Relaxed surfaces of NaTl2ScF6 (Fm-3m)

Miller indices refer to the conventional cell with roughly a = 8.8 Å. A slab's termination, or an adsorbate's site, needn't be the most stable one. Unless it was free, the lattice is the bulk crystal's, which may come from another functional.

A (100) slab (36 F, 6 Na, 6 Sc and 12 Tl atoms), relaxed in r2SCAN:
60
Lattice="8.5748 0 0 0 8.5748 0 0 0 27.7622" pbc="T T F"
F 0.271 0 7.566
F 4.017 4.287 7.566
Tl 2.144 2.144 7.701
Tl 2.144 6.431 7.701
Sc 0.018 0 9.507
F 2.13 0 9.481
F 0.189 2.036 9.546
F 4.099 2.251 9.546
F 2.157 4.287 9.481
Sc 4.269 4.287 9.507
F 4.099 6.324 9.546
F 0.189 6.539 9.546
Na 4.404 0 9.673
F 6.618 0 9.713
F 6.244 4.287 9.713
Na 8.458 4.287 9.673
F 0.142 0 11.555
F 4.146 4.287 11.555
Tl 2.144 2.144 11.746
Tl 6.431 2.144 11.722
Tl 2.144 6.431 11.746
Tl 6.431 6.431 11.722
F 4.325 0 11.868
F 8.537 4.287 11.868
Na 0.034 0 13.881
F 2.304 0 13.881
Sc 4.319 0 13.881
F 6.34 0 13.881
F 4.337 2.019 13.881
F 8.525 2.268 13.881
F 1.984 4.287 13.881
Na 4.253 4.287 13.881
F 6.522 4.287 13.881
Sc 8.544 4.287 13.881
F 8.525 6.306 13.881
F 4.337 6.556 13.881
F 4.325 0 15.894
F 8.537 4.287 15.894
Tl 2.144 2.144 16.016
Tl 6.431 2.144 16.041
Tl 2.144 6.431 16.016
Tl 6.431 6.431 16.041
F 0.142 0 16.207
F 4.146 4.287 16.207
F 6.618 0 18.049
F 6.244 4.287 18.049
Na 4.404 0 18.089
Na 8.458 4.287 18.089
F 0.189 2.036 18.217
F 4.099 2.251 18.217
F 4.099 6.324 18.217
F 0.189 6.539 18.217
Sc 0.018 0 18.255
F 2.13 0 18.281
F 2.157 4.287 18.281
Sc 4.269 4.287 18.255
Tl 2.144 2.144 20.061
Tl 2.144 6.431 20.061
F 0.271 0 20.196
F 4.017 4.287 20.196

A (100) slab (18 F, 3 Na, 3 Sc and 6 Tl atoms), relaxed in r2SCAN with the first 10 atoms held:
30
Lattice="6.0633 0 0 0 6.0633 0 0 0 25.7433" pbc="T T F"
Sc 0 0 11.737
F 1.428 1.428 11.737
F 4.636 1.428 11.737
Na 3.032 3.032 11.737
F 1.428 4.636 11.737
F 4.636 4.636 11.737
F 0 0 13.756
Tl 3.032 0 13.881
Tl 0 3.032 13.881
F 3.032 3.032 14.006
Na 0 0 7.43
F 1.632 1.632 7.441
F 4.432 1.632 7.443
F 1.632 4.432 7.443
F 4.432 4.432 7.441
Sc 3.032 3.032 7.586
Tl 3.032 0.001 9.541
Tl 0 3.031 9.539
F 3.032 3.032 9.526
F 0 0 9.706
F 4.288 4.632 15.932
Sc 3.039 3.032 16.034
Na 0.036 0.019 16.056
F 1.775 1.47 16.069
F 4.602 1.751 16.087
F 1.431 4.274 16.055
F 3.152 3.225 18.025
Tl 0.043 3.225 18.168
F 5.714 5.619 18.23
Tl 3.317 6.003 18.152

A (110) slab (24 F, 4 Na, 4 Sc and 8 Tl atoms), relaxed in r2SCAN:
40
Lattice="6.0633 0 0 0 8.5748 0 0 0 26.85" pbc="T T F"
F 1.462 0 7.638
F 4.601 0 7.638
Sc 3.032 0 8.823
Tl 0 1.877 8.838
Tl 0 6.697 8.838
F 3.032 2.036 8.921
F 3.032 6.539 8.921
Na 3.032 4.287 9.021
F 1.596 0 10.326
F 4.467 0 10.326
F 1.431 4.287 10.459
F 4.632 4.287 10.459
Tl 3.032 2.102 11.91
F 0 2.263 11.86
Sc 0 4.287 11.864
F 0 6.312 11.86
Tl 3.032 6.472 11.91
Na 0 0 11.969
F 1.415 4.287 13.312
F 4.648 4.287 13.312
F 1.616 0 13.538
F 4.447 0 13.538
Tl 0 2.185 14.94
Na 3.032 4.287 14.881
Tl 0 6.39 14.94
Sc 3.032 0 14.986
F 3.032 2.025 14.99
F 3.032 6.55 14.99
F 1.6 0 16.391
F 4.463 0 16.391
F 1.435 4.287 16.524
F 4.628 4.287 16.524
Na 0 0 17.829
F 0 2.251 17.929
F 0 6.324 17.929
Tl 3.032 2.41 18.012
Sc 0 4.287 18.027
Tl 3.032 6.165 18.012
F 1.569 4.287 19.212
F 4.494 4.287 19.212

A (210) slab (36 F, 6 Na, 6 Sc and 12 Tl atoms), relaxed in r2SCAN:
60
Lattice="8.5748 0 0 -4.2874 9.5869 0 0 0 28.0983" pbc="T T F"
F 0.164 3.107 7.588
Tl 2.011 4.653 8.474
F 0.076 0.139 8.555
Sc 0.016 2.011 9.179
F 2.107 2.079 9.264
F 6.592 1.925 9.391
Na 4.381 2.05 9.368
F 4.295 6.864 9.471
Tl -2.409 8.672 10.111
F 4.155 4.032 10.194
Tl 2.423 8.707 10.185
F 0.17 3.758 10.277
F 0.103 1.061 11.073
F 2.232 5.828 11.085
Sc 4.285 5.788 11.14
F 4.293 0.95 11.232
Na -0.042 5.717 11.323
F -2.287 5.791 11.28
F 4.248 7.634 12.048
Tl 2.102 2.84 12.14
Tl 6.521 2.863 12.133
F 0.035 7.779 12.099
F 6.334 0.022 12.977
F 4.212 4.92 12.974
F -2.003 9.575 13.008
Sc 0.017 9.571 12.991
Na 0.024 0.033 13.145
F -0.032 4.759 13.302
F 4.326 1.766 13.975
Tl -2.176 6.717 14.046
F -0.039 2.069 14.124
Tl 2.176 6.704 14.052
F 0.032 8.663 14.797
Na 4.263 3.802 14.953
F 2.003 3.847 15.09
F 6.528 3.812 15.121
Sc -0.017 3.85 15.108
F 4.362 8.502 15.124
Tl 2.185 0.995 15.959
Tl 6.341 0.972 15.965
F -0.035 5.642 15.999
F 4.326 5.787 16.05
F 2.287 7.63 16.818
Na 0.042 7.704 16.775
F -0.006 2.885 16.866
F 4.185 2.774 17.025
F -2.232 7.594 17.014
Sc 4.29 7.634 16.958
F 4.118 0.076 17.821
Tl 6.151 4.715 17.913
F -4.155 9.39 17.904
Tl 2.409 4.75 17.988
F 4.28 6.557 18.627
Na -0.093 1.785 18.73
F 6.27 1.91 18.707
F 2.181 1.756 18.835
Sc 4.271 1.824 18.919
F 4.211 3.696 19.543
Tl -2.011 8.769 19.624
F 4.123 0.728 20.511

A (111) slab (36 F, 6 Na, 6 Sc and 12 Tl atoms), relaxed in r2SCAN:
60
Lattice="6.0633 0 0 0 10.5019 0 0 0 29.752" pbc="T T F"
Na 0 10.488 7.715
F 1.599 0.987 8.638
F 4.464 0.987 8.638
F 0 8.614 8.685
Tl 0 3.686 8.827
F 3.032 3.48 8.912
F 1.464 6.171 8.871
F 4.599 6.171 8.871
Tl 3.032 8.446 8.894
Sc 3.032 1.728 9.826
Sc 0 7.013 9.91
Tl 3.032 5.166 10.942
F 3.032 0.033 10.958
F 1.444 7.902 11.039
F 4.619 7.902 11.039
F 1.577 2.494 11.061
F 4.487 2.494 11.061
F 0 5.335 11.071
Tl 0 0.044 11.259
Na 0 3.496 12.402
Na 3.032 8.757 12.424
Tl 3.032 1.799 13.599
F 0 1.665 13.73
F 1.582 4.421 13.735
F 4.481 4.421 13.735
Tl 0 6.954 13.664
F 1.421 9.71 13.685
F 4.642 9.71 13.685
F 3.032 6.933 13.762
Sc 0 0 14.876
Sc 3.032 5.251 14.876
F 3.032 3.569 15.99
F 1.582 6.081 16.017
F 4.481 6.081 16.017
F 0 8.836 16.022
F 1.421 0.791 16.067
F 4.642 0.791 16.067
Tl 0 3.548 16.088
Tl 3.032 8.703 16.153
Na 3.032 1.745 17.328
Na 0 7.006 17.35
Tl 0 10.458 18.493
F 1.444 2.6 18.713
F 4.619 2.6 18.713
F 0 5.167 18.68
F 1.577 8.008 18.691
F 4.487 8.008 18.691
Tl 3.032 5.336 18.81
F 3.032 10.469 18.793
Sc 0 3.489 19.842
Sc 3.032 8.774 19.926
F 3.032 7.021 20.839
Tl 3.032 2.056 20.858
F 1.464 4.33 20.881
F 4.599 4.33 20.881
Tl 0 6.816 20.925
F 0 1.887 21.067
F 1.599 9.515 21.114
F 4.464 9.515 21.114
Na 0 0.014 22.037
